Relaxed point defects in Ag2HfTeO6 (R3)

Each is one defect in a periodic cell, named by the atoms that it adds and removes. Nearby atoms may have rearranged, and its site needn't be the most stable one. Unless it was free, the lattice is the bulk crystal's, which may come from another functional.

One interstitial He atom (Ag14HeHf7O42Te7), relaxed in r2SCAN with the lattice free:
71
Lattice="4.9408 6.6945 5.5041 8.6122 -1.788 -6.5778 -2.068 7.5568 -4.9671" pbc="T T T"
O 7.335 3.988 -8.434
O 7.622 7.61 -8.199
O 4.446 5.888 -8.073
Ag 9.27 10.453 -7.054
Ag 6.485 5.705 -7.001
He 3.403 4.399 -6.372
Ag 5.673 3.15 -6.003
Ag 8.359 7.94 -6.003
Ag 2.962 7.886 -5.455
O 7.225 0.18 -5.214
O 9.981 4.933 -5.171
O 7.75 3.227 -5.03
O 10.487 7.991 -5.037
O 4.639 1.196 -4.875
O 7.386 5.949 -4.857
O 10.16 10.72 -4.936
O 7.332 9.581 -4.683
O 4.655 4.771 -4.516
O 5.083 7.881 -4.486
O 2.336 3.135 -4.445
O 4.727 10.625 -4.405
O 2.034 5.856 -4.344
Hf 8.437 1.501 -4.094
Hf 11.181 6.283 -4.078
O 1.942 9.527 -4.123
Te 5.766 -0.136 -3.998
Te 8.517 4.64 -3.957
O -0.301 7.841 -3.985
Te 11.257 9.414 -3.982
Hf 8.514 10.984 -3.64
Hf 3.026 1.416 -3.515
Hf 5.788 6.196 -3.481
Te 5.852 9.332 -3.47
Te 3.124 4.547 -3.378
Hf 3.13 10.901 -3.051
O 9.255 3.111 -3.03
Hf 0.386 6.124 -3.036
O 11.972 7.901 -3.008
O 6.789 1.106 -2.916
O 9.534 5.901 -2.894
Te 0.47 9.254 -2.916
O 4.314 -0.025 -2.686
O 9.787 9.588 -2.701
O 7.075 4.772 -2.638
O 6.602 7.85 -2.472
O 6.826 10.662 -2.482
O 3.808 3.019 -2.411
O 4.12 5.829 -2.313
O 4.401 9.49 -2.16
O 1.64 4.712 -2.115
O 1.197 7.737 -1.965
O 3.944 12.504 -1.961
O 1.49 10.516 -1.858
Ag 5.926 2.834 -1.559
Ag 8.699 7.655 -1.523
Ag 0.519 2.8 -0.999
Ag 13.179 5.209 -1.016
Ag 3.267 7.597 -0.966
Ag 5.988 12.36 -0.963
Ag 7.768 5.148 -0.457
Ag 5.172 9.812 0.035
Ag 2.37 5.08 0.076
O 9.925 5.165 0.414
O 6.769 6.768 0.882
O 4.511 5.08 1
O 1.433 3.024 1.139
O 4.193 7.817 1.168
O 4.135 11.449 1.398
Te 5.288 6.481 2.078
O 6.312 7.72 3.161
O 3.826 6.625 3.368

One O vacancy (Ag16Hf8O47Te8), relaxed in r2SCAN:
79
Lattice="5.4442 9.4296 0 0 -18.8591 0 0 6.2864 -10.8394" pbc="T T T"
Ag 2.691 -7.68 -10.754
O 1.439 -5.835 -9.869
O 4.312 -4.83 -9.857
O 2.014 -2.87 -9.874
O 1.572 -9.538 -9.757
O 4.183 -1.086 -9.813
O 1.572 -0.095 -9.782
O 4.714 1.814 -9.842
O 1.467 3.592 -9.83
O 4.293 4.637 -9.837
O 2.003 6.552 -9.828
O 4.183 8.302 -9.767
O 4.763 11.226 -9.821
Te 2.594 -1.391 -8.774
Te 5.298 3.349 -8.813
Te 5.319 12.764 -8.795
Hf 2.585 -4.53 -8.681
Te 2.583 8.033 -8.732
Hf 5.309 0.207 -8.564
Hf 2.582 4.904 -8.624
Hf 5.304 9.618 -8.547
O 0.497 -7.506 -7.658
O 3.732 -5.925 -7.68
O 0.792 -4.804 -7.655
O 3.254 -2.843 -7.674
O 3.736 3.501 -7.655
O 0.982 -10.682 -7.601
O 1.031 -1.245 -7.619
O 3.521 -0.141 -7.555
O 0.517 1.913 -7.626
O 0.77 4.629 -7.627
O 3.201 6.589 -7.597
O 3.506 9.297 -7.558
Ag 2.614 -7.504 -6.574
Ag 5.307 6.544 -6.461
Ag 2.591 1.895 -6.444
Ag 5.313 -2.831 -6.332
Ag 0.339 -5.803 -5.459
Ag 3.037 -1.156 -5.488
Ag 0.389 3.673 -5.442
Ag 3.061 8.206 -5.372
O 2.012 -8.619 -4.704
O 4.842 -7.629 -4.499
O 2.51 -5.572 -4.495
O 4.664 1.85 -4.541
O 1.987 0.713 -4.4
O 4.679 5.561 -4.37
O 5.226 8.434 -4.373
O 4.736 -3.803 -4.282
O 2.106 -2.802 -4.274
O 2.471 3.799 -4.346
O 1.992 -12.342 -4.161
Te 0.271 -8.996 -3.603
Hf 3.037 -7.34 -3.449
Te 0.344 0.554 -3.383
Te 3.065 -4.165 -3.315
Te 3.124 5.229 -3.271
Hf 3.1 2.106 -3.199
Hf 0.348 -2.579 -3.087
Hf 0.425 -12.26 -2.753
O 1.254 -7.763 -2.478
O 4.171 -8.683 -2.312
O 3.673 -5.686 -2.275
O 1.257 1.842 -2.272
O 1.463 -4.083 -2.208
O 4.216 0.725 -2.239
O 3.844 3.777 -2.21
O 0.885 -10.47 -2.116
O 0.923 -0.852 -2.122
O 4 6.516 -2.122
O 1.582 -13.66 -1.987
O 3.949 -2.978 -2.046
Ag 2.973 -10.395 -1.155
Ag 0.392 -6.08 -1.068
Ag 3.024 -0.99 -1.076
Ag 0.103 -15.504 -0.952
Ag 5.399 0.382 -0.149
Ag 5.336 -9.158 -0.04
Ag 2.622 -4.48 -0.037

N in place of one O atom (Ag12Hf6NO35Te6, charge -1), loosely relaxed in r2SCAN:
60
Lattice="-2.7221 -7.858 5.4197 -8.1662 1.5716 5.4197 -8.1662 -1.5716 -5.4197" pbc="T T T"
O -7.271 -3.372 -2.151
O -10.248 -1.426 -2.209
O -4.815 -1.383 -2.191
O -9.733 -4.539 -2.143
Ag -10.835 -6.356 -1.057
Ag -13.609 -1.579 -1.018
Ag -8.173 -1.314 -0.884
Ag -8.111 -4.644 0.017
Ag -5.532 -0.043 -0.028
O -9.206 -6.581 0.95
O -12.043 -7.636 0.997
O -11.519 -4.632 1.024
N -8.713 -0.064 0.968
O -3.361 0.039 1.05
O -14.184 0.063 1.02
O -5.992 -4.663 1.062
O -9.299 -2.947 1.124
O -3.825 -2.894 1.081
O -14.739 -2.844 1.087
O -11.933 -1.865 1.079
O -6.433 -1.907 1.131
O -1.031 -1.869 1.074
Te -8.17 -7.823 2.023
Te -13.638 -7.868 2.07
Te -5.42 -3.17 2.135
Te -16.335 -3.111 2.129
Te -10.926 -3.146 2.111
Hf -10.923 -6.285 2.17
Hf -5.411 -6.303 2.263
Hf -8.179 -1.587 2.319
Hf -2.724 -1.566 2.289
Hf -13.625 -1.53 2.305
O -9.734 -7.654 3.149
O -15.179 -7.685 3.249
O -12.698 -6.569 3.168
O -7.251 -6.552 3.176
O -10.323 -4.622 3.234
O -15.682 -4.554 3.27
O -4.759 -4.62 3.259
O -12.499 -2.975 3.255
O -6.979 -3.033 3.3
O -9.997 -1.912 3.309
O -4.486 -1.907 3.3
O -7.513 0.112 3.285
Ag -13.57 -4.762 4.426
Ag -8.243 -4.746 4.403
Ag -10.868 0.039 4.383
Ag -10.851 -3.138 5.433
Ag -5.513 -3.109 5.442
Ag -13.467 -7.814 5.528
O -14.731 -6.008 6.412
O -9.226 -5.978 6.413
O -11.9 -4.999 6.442
O -6.49 -5.024 6.461
O -8.74 -3.055 6.508
Te -10.879 -6.369 7.402
Hf -8.174 -4.7 7.71
O -12.442 -6.137 8.622
O -9.973 -5.074 8.605
Ag -10.899 -6.306 10.754

N in place of one O atom (Ag12Hf6NO35Te6, charge +1), loosely relaxed in r2SCAN:
60
Lattice="-2.7221 -7.858 5.4197 -8.1662 1.5716 5.4197 -8.1662 -1.5716 -5.4197" pbc="T T T"
O -9.757 -4.549 -2.292
O -7.25 -3.468 -2.221
O -10.268 -1.498 -2.24
O -4.877 -1.453 -2.234
Ag -10.803 -6.177 -1.027
Ag -13.458 -1.67 -1.05
Ag -8.228 -1.619 -1.023
Ag -8.121 -4.677 -0.071
Ag -5.551 -0.037 0.023
O -3.853 -2.974 0.952
O -14.74 -2.9 0.972
O -6.5 -1.991 1.019
O -11.907 -1.836 1.022
O -3.354 0.08 0.984
O -11.993 -7.63 1.079
O -9.234 -6.526 1.079
O -6.047 -4.783 1.138
O -11.5 -4.656 1.07
O -9.281 -2.948 1.096
O -8.727 -0.019 1.121
O -14.421 0.125 1.07
Te -16.344 -3.14 2.017
Te -13.626 -7.892 2.085
Te -8.241 -7.813 2.102
Te -5.418 -3.205 2.06
Te -10.921 -3.127 2.091
Hf -2.725 -1.581 2.082
Hf -13.666 -1.57 2.168
Hf -10.939 -6.259 2.326
Hf -8.145 -1.655 2.333
Hf -5.445 -6.324 2.448
O -4.476 -1.908 3.142
O -15.182 -7.715 3.232
O -15.7 -4.563 3.203
O -12.523 -2.957 3.189
O -7.373 0.035 3.245
O -9.768 -7.656 3.289
O -12.724 -6.618 3.272
O -7.295 -6.597 3.312
O -10.337 -4.553 3.309
O -4.733 -4.593 3.258
O -6.949 -3.033 3.269
O -9.998 -1.869 3.253
Ag -10.956 0.212 3.94
Ag -8.219 -4.694 4.395
Ag -13.622 -4.642 4.446
Ag -13.552 -7.771 5.421
Ag -11.003 -3.324 5.43
Ag -5.427 -3.145 5.382
O -8.778 -3.103 6.426
O -9.125 -0.248 6.391
O -14.761 -6.044 6.548
O -9.307 -6.021 6.482
O -6.442 -5.017 6.476
O -11.993 -5.166 6.597
Te -10.837 -6.371 7.581
Hf -8.128 -4.7 7.664
O -9.856 -5.09 8.746
N -12.264 -6.111 9.031
Ag -10.849 -6.092 10.628

N in place of one O atom (Ag12Hf6NO35Te6, atomic moments summing to 0.8 μB), loosely relaxed in r2SCAN:
60
Lattice="-2.7221 -7.858 5.4197 -8.1662 1.5716 5.4197 -8.1662 -1.5716 -5.4197" pbc="T T T"
O -7.286 -3.366 -2.155
O -10.232 -1.421 -2.181
O -4.842 -1.39 -2.172
O -9.737 -4.545 -2.142
Ag -10.841 -6.345 -1.055
Ag -13.616 -1.558 -1.022
Ag -8.116 -1.286 -0.856
Ag -8.126 -4.642 0.008
Ag -5.477 -0.076 -0.009
N -8.759 -0.065 0.909
O -12.034 -7.623 1.006
O -9.184 -6.579 0.964
O -5.992 -4.671 1.05
O -11.512 -4.612 1.009
O -14.188 0.061 1.017
O -9.29 -2.916 1.121
O -3.834 -2.875 1.069
O -14.748 -2.842 1.076
O -6.477 -1.913 1.124
O -1.049 -1.874 1.074
O -11.904 -1.811 1.079
O -3.347 0.046 1.078
Te -8.168 -7.834 2.03
Te -13.619 -7.859 2.087
Te -5.422 -3.174 2.117
Te -16.343 -3.114 2.122
Te -10.927 -3.131 2.096
Hf -10.909 -6.263 2.162
Hf -5.414 -6.304 2.258
Hf -2.73 -1.562 2.316
Hf -13.64 -1.532 2.299
Hf -8.169 -1.65 2.393
O -9.742 -7.652 3.156
O -12.671 -6.567 3.19
O -7.245 -6.559 3.172
O -10.313 -4.593 3.226
O -4.754 -4.621 3.242
O -12.499 -2.968 3.23
O -7.513 0.104 3.218
O -15.147 -7.659 3.295
O -15.682 -4.554 3.265
O -6.98 -3.067 3.298
O -10.002 -1.879 3.297
O -4.517 -1.899 3.287
Ag -8.253 -4.784 4.412
Ag -13.58 -4.732 4.401
Ag -10.906 0.034 4.424
Ag -8.2 1.547 5.345
Ag -10.861 -3.129 5.435
Ag -5.514 -3.116 5.446
Ag -13.472 -7.828 5.487
O -14.707 -6.056 6.429
O -9.224 -6.034 6.42
O -11.899 -5.01 6.425
O -6.492 -5.036 6.474
O -8.743 -3.069 6.506
Te -10.87 -6.331 7.416
Hf -8.16 -4.698 7.714
O -12.447 -6.187 8.588
O -9.97 -5.066 8.608

N in place of one O atom (Ag12Hf6NO35Te6, charge +3), loosely relaxed in r2SCAN:
60
Lattice="-2.7221 -7.858 5.4197 -8.1662 1.5716 5.4197 -8.1662 -1.5716 -5.4197" pbc="T T T"
Ag -8.251 -1.567 -5.226
O -7.239 -3.453 -2.155
O -10.163 -1.389 -2.197
O -9.717 -4.517 -2.135
O -4.964 -1.425 -2.08
Ag -10.705 -6.31 -0.984
Ag -13.465 -1.732 -0.97
Ag -8.122 -1.575 -0.946
Ag -13.6 -4.754 0.04
Ag -8.122 -4.689 0.045
Ag -5.493 -0.198 0.093
O -12.035 -7.496 0.973
O -11.451 -4.529 0.958
O -3.767 -2.89 0.977
O -9.186 -2.81 1.045
O -1.037 -1.938 1.032
O -11.868 -1.704 0.981
O -14.224 0.087 1.047
O -3.278 0.06 1.036
O -9.179 -6.553 1.076
O -5.935 -4.819 1.098
O -14.744 -2.932 1.075
O -6.475 -2.068 1.184
Te -10.885 -3.018 1.989
Te -13.586 -7.842 2.057
Te -5.259 -3.289 2.08
Te -16.347 -3.153 2.126
Te -8.275 -7.86 2.156
Hf -10.929 -6.178 2.202
Hf -13.662 -1.53 2.227
Hf -2.673 -1.537 2.287
Hf -5.615 -6.314 2.531
Hf -8 -2.062 2.562
O -4.485 -4.714 3.132
O -9.873 -7.649 3.237
O -12.728 -6.493 3.19
O -10.244 -4.461 3.162
O -12.405 -2.847 3.169
O -4.455 -1.971 3.236
O -9.945 -1.776 3.185
O -15.103 -7.743 3.307
O -15.726 -4.589 3.31
O -7.451 -0.231 3.279
O -7.375 -6.579 3.382
O -6.818 -3.402 3.374
Ag -13.748 -4.297 4.253
Ag -10.977 0.097 4.36
Ag -8.444 -4.861 4.588
Ag -13.691 -7.661 5.297
Ag -10.658 -2.891 5.268
N -11.979 -6.39 5.63
O -12.351 -5.267 5.783
O -9.177 -6.1 6.548
O -6.513 -5.026 6.503
O -8.808 -3.152 6.594
O -14.732 -6.105 6.652
Te -10.679 -6.537 7.755
Hf -8.108 -4.75 7.792
O -12.406 -6.053 8.595
O -9.816 -5.319 8.906

N in place of one O atom (Ag12Hf6NO35Te6, charge +2, atomic moments summing to 0.8 μB), loosely relaxed in r2SCAN:
60
Lattice="-2.7221 -7.858 5.4197 -8.1662 1.5716 5.4197 -8.1662 -1.5716 -5.4197" pbc="T T T"
Ag -8.268 -1.581 -5.287
O -10.144 -1.405 -2.195
O -9.762 -4.542 -2.148
O -7.282 -3.455 -2.14
O -4.922 -1.428 -2.097
Ag -10.771 -6.373 -1
Ag -13.478 -1.662 -0.965
Ag -8.119 -1.543 -0.922
Ag -13.566 -4.727 0.035
Ag -8.203 -4.681 0.04
Ag -5.449 -0.187 0.05
O -11.977 -7.525 1.012
O -5.994 -4.731 1.039
O -11.436 -4.551 1
O -3.823 -2.827 0.966
O -1.059 -1.937 1.039
O -11.926 -1.771 1.007
O -3.261 0.075 1.047
O -9.202 -6.58 1.059
O -14.759 -2.937 1.102
O -9.216 -2.781 1.075
O -14.275 0.047 1.087
O -6.521 -1.999 1.212
Te -10.901 -3.034 2.035
Te -8.25 -7.871 2.123
Te -13.55 -7.834 2.073
Te -5.31 -3.257 2.074
Te -16.377 -3.161 2.126
Hf -5.549 -6.35 2.318
Hf -10.893 -6.181 2.255
Hf -13.685 -1.551 2.282
Hf -2.702 -1.535 2.295
Hf -8.035 -2.019 2.603
O -4.526 -4.71 3.066
O -12.692 -6.486 3.187
O -10.205 -4.452 3.193
O -12.42 -2.881 3.219
O -9.986 -1.753 3.21
O -15.074 -7.736 3.294
O -9.805 -7.633 3.271
O -7.282 -6.585 3.273
O -15.772 -4.583 3.318
O -4.481 -1.962 3.251
O -7.47 -0.211 3.348
O -6.845 -3.36 3.386
Ag -13.79 -4.404 4.248
Ag -10.924 0.178 4.37
Ag -8.339 -4.929 4.573
Ag -10.702 -2.88 5.311
Ag -13.611 -7.858 5.375
N -12.009 -6.366 5.656
O -12.378 -5.203 5.871
O -14.784 -6.132 6.538
O -9.068 -6.115 6.545
O -6.446 -4.995 6.513
O -8.799 -3.152 6.565
Te -10.639 -6.553 7.7
Hf -8.076 -4.757 7.773
O -12.369 -6.025 8.553
O -9.792 -5.321 8.864

Ti in place of one Hf atom (Ag12Hf5O36Te6Ti, charge +2), loosely relaxed in r2SCAN:
60
Lattice="-2.7221 -7.858 5.4197 -8.1662 1.5716 5.4197 -8.1662 -1.5716 -5.4197" pbc="T T T"
Ag -8.121 -1.569 -5.289
O -9.72 -4.553 -2.225
O -7.252 -3.447 -2.197
O -10.239 -1.419 -2.181
O -4.792 -1.392 -2.161
Ag -7.968 -1.5 -1.229
Ag -13.713 -1.529 -1.04
Ag -10.891 -6.152 -0.946
Ag -8.071 -4.799 -0.1
Ag -13.577 -4.653 0.013
Ag -5.455 -0.062 0.061
O -9.138 -1.462 0.68
O -11.959 -7.568 1.047
O -9.252 -2.945 1.002
O -14.728 -2.794 0.987
O -1.059 -1.847 1.01
O -3.275 0.063 1.017
O -9.151 -6.539 1.066
O -6.01 -4.656 1.089
O -11.453 -4.611 1.101
O -3.865 -2.836 1.054
O -11.91 -1.877 1.123
O -6.538 -1.889 1.108
O -14.155 0.09 1.055
Te -16.338 -3.106 2.014
Te -13.576 -7.862 2.063
Te -8.135 -7.815 2.091
Te -5.45 -3.103 2.102
Te -10.96 -3.128 2.207
Hf -10.878 -6.26 2.291
Hf -5.47 -6.231 2.347
Ti -8.14 -1.718 2.335
Hf -13.626 -1.524 2.305
Hf -2.737 -1.544 2.301
O -7.743 0.078 2.803
O -15.166 -7.702 3.197
O -12.682 -6.576 3.238
O -15.631 -4.535 3.157
O -9.866 -1.89 3.223
O -9.679 -7.616 3.253
O -7.227 -6.547 3.272
O -10.258 -4.547 3.306
O -4.792 -4.52 3.269
O -7.067 -2.984 3.251
O -4.562 -1.812 3.262
O -12.471 -2.914 3.361
Ag -13.631 -4.747 4.435
Ag -8.17 -4.729 4.446
Ag -10.868 -0.007 4.403
Ag -13.786 -7.858 5.344
Ag -10.942 -3.077 5.481
O -11.942 -5.112 6.449
O -6.412 -5.002 6.435
O -8.749 -3.07 6.419
O -14.671 -6.01 6.51
O -9.333 -5.962 6.491
Hf -8.05 -4.657 7.636
Te -10.826 -6.02 7.667
O -12.358 -5.964 8.806
O -9.806 -4.963 8.823

Ti in place of one Hf atom (Ag12Hf5O36Te6Ti, charge +1, atomic moments summing to 0.9 μB), loosely relaxed in r2SCAN:
60
Lattice="-2.7221 -7.858 5.4197 -8.1662 1.5716 5.4197 -8.1662 -1.5716 -5.4197" pbc="T T T"
O -9.721 -4.589 -2.132
O -7.24 -3.455 -2.092
O -10.248 -1.369 -2.122
O -4.831 -1.36 -2.13
Ag -10.78 -6.495 -1.138
Ag -13.757 -1.439 -1.084
Ag -7.932 -1.412 -1.082
Ag -8.028 -4.754 -0.034
Ag -13.564 -4.631 0.073
Ag -5.487 -0.097 0.086
O -9.168 -6.582 0.948
O -9.075 -1.392 0.877
O -11.966 -7.649 0.994
O -11.474 -4.55 1.072
O -6.022 -4.551 1.126
O -9.255 -2.886 1.068
O -14.724 -2.793 1.075
O -3.284 0.019 1.071
O -14.188 0.064 1.068
O -3.867 -2.765 1.161
O -11.888 -1.811 1.191
O -1.031 -1.799 1.154
O -6.504 -1.804 1.326
Te -13.581 -7.861 2.041
Te -8.152 -7.817 2.056
Hf -10.885 -6.261 2.139
Te -16.328 -3.108 2.105
Te -10.944 -3.108 2.229
Te -5.433 -3.094 2.223
Hf -5.44 -6.217 2.28
Hf -13.631 -1.517 2.347
Hf -2.713 -1.537 2.422
Ti -8.105 -1.675 2.583
O -12.662 -6.551 3.149
O -15.175 -7.671 3.156
O -9.726 -7.605 3.17
O -7.268 -6.499 3.176
O -15.67 -4.603 3.164
O -10.206 -4.59 3.214
O -4.764 -4.558 3.314
O -7.689 -0.08 3.258
O -7.046 -3.07 3.4
O -12.478 -2.951 3.365
O -9.906 -1.923 3.354
O -4.521 -1.853 3.424
Ag -13.676 -4.797 4.404
Ag -8.209 -4.705 4.424
Ag -10.821 0.119 4.42
Ag -13.734 -7.851 5.338
Ag -8.167 1.504 5.274
Ag -10.931 -2.928 5.502
O -9.16 -5.826 6.076
O -6.396 -5.017 6.38
O -11.981 -4.827 6.354
O -8.749 -3.008 6.424
O -14.687 -6.038 6.469
Te -10.959 -6.258 7.228
Hf -8.127 -4.71 7.522
O -9.911 -5.2 8.444
O -12.424 -6.048 8.575

Ti in place of one Hf atom (Ag26Hf12O78Te13Ti), relaxed in r2SCAN:
130
Lattice="-2.7221 11.0012 5.4197 10.8883 -3.1432 5.4197 8.1662 7.858 -5.4197" pbc="T T T"
Hf 5.447 6.287 -3.142
Hf 10.887 6.288 -3.142
Hf 8.166 10.997 -3.141
O 3.357 3.291 -2.176
O 6.603 4.865 -2.187
O 9.088 5.981 -2.189
O 14.524 5.972 -2.174
O 6.08 7.998 -2.189
O 11.541 8 -2.186
O 9.332 9.593 -2.188
O 6.356 10.707 -2.186
O 6.617 14.304 -2.175
Ag 5.446 3.138 -1.006
Ag 8.167 7.854 -0.986
Ag 13.616 7.859 -1.007
Ag 5.438 12.572 -1.008
Ag 0 0.001 -0.002
Ag 2.76 4.715 0
Ag 8.142 4.724 -0.016
Ag 13.59 4.746 0.001
Ag 5.462 9.442 -0.017
Ag 10.888 9.406 -0.016
Ag 8.146 14.112 0
O 2.154 0.056 1.041
O 4.342 1.848 1.045
O 1.7 2.844 1.043
O 7.141 2.834 1.044
O 4.925 4.797 1.042
O 10.273 4.793 1.046
O 15.743 4.764 1.041
O 12.436 6.58 1.041
O 17.93 6.551 1.042
O 4.46 7.565 1.05
O 15.284 7.551 1.046
O 13.029 9.479 1.042
O 9.766 11.212 1.049
O 4.328 11.258 1.042
O 7.137 12.193 1.039
O 4.874 14.176 1.044
O 7.056 15.968 1.041
O 4.417 16.969 1.043
O 9.775 1.84 1.052
O 12.573 2.86 1.055
O 1.636 6.54 1.055
O 7.129 6.587 1.054
O 9.785 7.595 1.054
O 7.583 9.39 1.053
O 2.153 9.47 1.052
O 12.57 12.257 1.051
O 10.29 14.17 1.053
Te 2.732 1.58 2.075
Te 8.166 1.573 2.084
Te 13.598 1.586 2.089
Te 0.021 6.288 2.089
Te 5.52 6.319 2.076
Te 10.821 6.333 2.075
Te 16.32 6.289 2.075
Te 8.156 10.918 2.074
Te 2.724 10.998 2.083
Te 13.607 10.998 2.083
Te 5.448 15.703 2.075
Te 10.88 15.694 2.089
Hf 5.458 3.166 2.286
Hf 10.873 3.173 2.281
Hf 2.758 7.854 2.282
Ti 8.166 7.857 2.277
Hf 13.583 7.856 2.284
Hf 5.458 12.549 2.283
Hf 10.868 12.542 2.281
O 8.804 0.135 3.244
O 6.601 1.742 3.241
O 12.036 1.762 3.247
O 3.651 2.864 3.233
O 9.083 2.85 3.246
O 14.529 2.859 3.244
O 0.657 4.845 3.245
O 6.133 4.873 3.241
O 14.748 6.443 3.232
O 9.235 6.522 3.212
O 0.954 7.552 3.248
O 6.477 7.596 3.213
O 11.767 7.586 3.24
O 8.782 9.449 3.213
O 3.374 9.566 3.245
O 14.243 9.559 3.24
O 6.597 11.109 3.238
O 1.16 11.163 3.243
O 12.041 11.152 3.244
O 3.653 12.271 3.239
O 14.531 12.27 3.243
O 6.099 14.264 3.231
O 11.507 14.254 3.247
O 9.311 15.865 3.243
O 11.451 4.9 3.257
O 3.964 6.49 3.26
O 9.082 12.18 3.257
Ag 10.892 0.008 4.416
Ag 2.746 4.737 4.409
Ag 8.209 4.747 4.419
Ag 13.58 4.722 4.41
Ag 0.007 9.419 4.415
Ag 5.457 9.372 4.418
Ag 10.834 9.444 4.417
Ag 8.174 14.111 4.41
Ag 13.598 14.14 4.415
Ag 8.168 1.573 5.416
Ag 5.458 6.282 5.411
Ag 10.882 6.3 5.409
Ag 2.722 10.998 5.415
Ag 8.155 10.988 5.41
Ag 13.605 11.002 5.415
O 10.324 1.628 6.47
O 7.05 3.401 6.47
O 9.878 4.41 6.477
O 7.589 6.331 6.472
O 4.324 8.097 6.476
O 9.774 8.119 6.472
O 1.694 9.103 6.47
O 7.133 9.119 6.473
O 12.582 9.118 6.471
O 4.864 11.05 6.471
O 10.296 11.063 6.475
O 12.482 12.84 6.469
Te 8.165 7.856 7.507
Hf 8.171 4.707 7.705
Hf 5.435 9.426 7.705
Hf 10.89 9.436 7.704
O 8.81 6.419 8.663
O 6.598 8.015 8.663
O 9.087 9.133 8.663

As in place of one Te atom (Ag12AsHf6O36Te5, charge +1), loosely relaxed in r2SCAN:
60
Lattice="-2.7221 -7.858 5.4197 -8.1662 1.5716 5.4197 -8.1662 -1.5716 -5.4197" pbc="T T T"
O -4.677 -1.334 -2.162
O -10.166 -1.399 -2.102
O -9.646 -4.361 -1.918
Ag -10.921 -6.296 -1.042
Ag -13.6 -1.505 -0.981
Ag -8.095 -1.456 -0.905
Ag -13.614 -4.609 0.049
Ag -8.133 -4.59 0.032
Ag -10.803 0.001 0.019
O -9.156 -6.573 0.969
O -11.458 -4.663 0.998
O -6.031 -4.569 0.997
O -11.932 -1.889 1.038
O -14.075 0.043 1.013
O -11.935 -7.675 1.071
O -9.287 -2.819 1.093
O -3.859 -2.806 1.134
O -6.526 -1.793 1.111
O -1.172 -2.044 1.192
O -3.287 0.037 1.156
O -8.743 0.064 1.152
Te -8.105 -7.797 1.995
Te -13.54 -7.854 2.125
Te -10.889 -3.175 2.086
Te -5.49 -3.082 2.109
Hf -10.837 -6.295 2.228
Hf -5.384 -6.211 2.172
As -16.52 -3.054 2.288
Hf -8.216 -1.542 2.417
Hf -2.765 -1.534 2.443
Hf -13.418 -1.419 2.367
O -15.276 -1.97 2.773
O -7.187 -6.534 3.13
O -15.996 -4.529 3.148
O -9.657 -7.716 3.166
O -12.613 -6.554 3.24
O -10.236 -4.596 3.212
O -4.812 -4.537 3.209
O -12.501 -3.053 3.192
O -15.106 -7.662 3.288
O -7.034 -2.975 3.27
O -10.06 -1.872 3.292
O -4.588 -1.832 3.34
O -7.586 0.179 3.394
Ag -8.117 -4.914 4.345
Ag -13.772 -4.762 4.284
Ag -10.721 0.123 4.535
Ag -8.115 -7.828 5.4
Ag -10.915 -3.03 5.465
Ag -8.213 1.419 5.515
O -8.558 -3.43 6.076
O -7.642 -2.268 6.147
O -14.676 -5.974 6.359
O -11.829 -4.986 6.455
O -6.365 -5.023 6.51
O -9.247 -6.114 6.552
Te -10.877 -6.255 7.563
Hf -8.122 -4.763 7.677
O -12.473 -6.049 8.648
O -9.949 -4.964 8.664
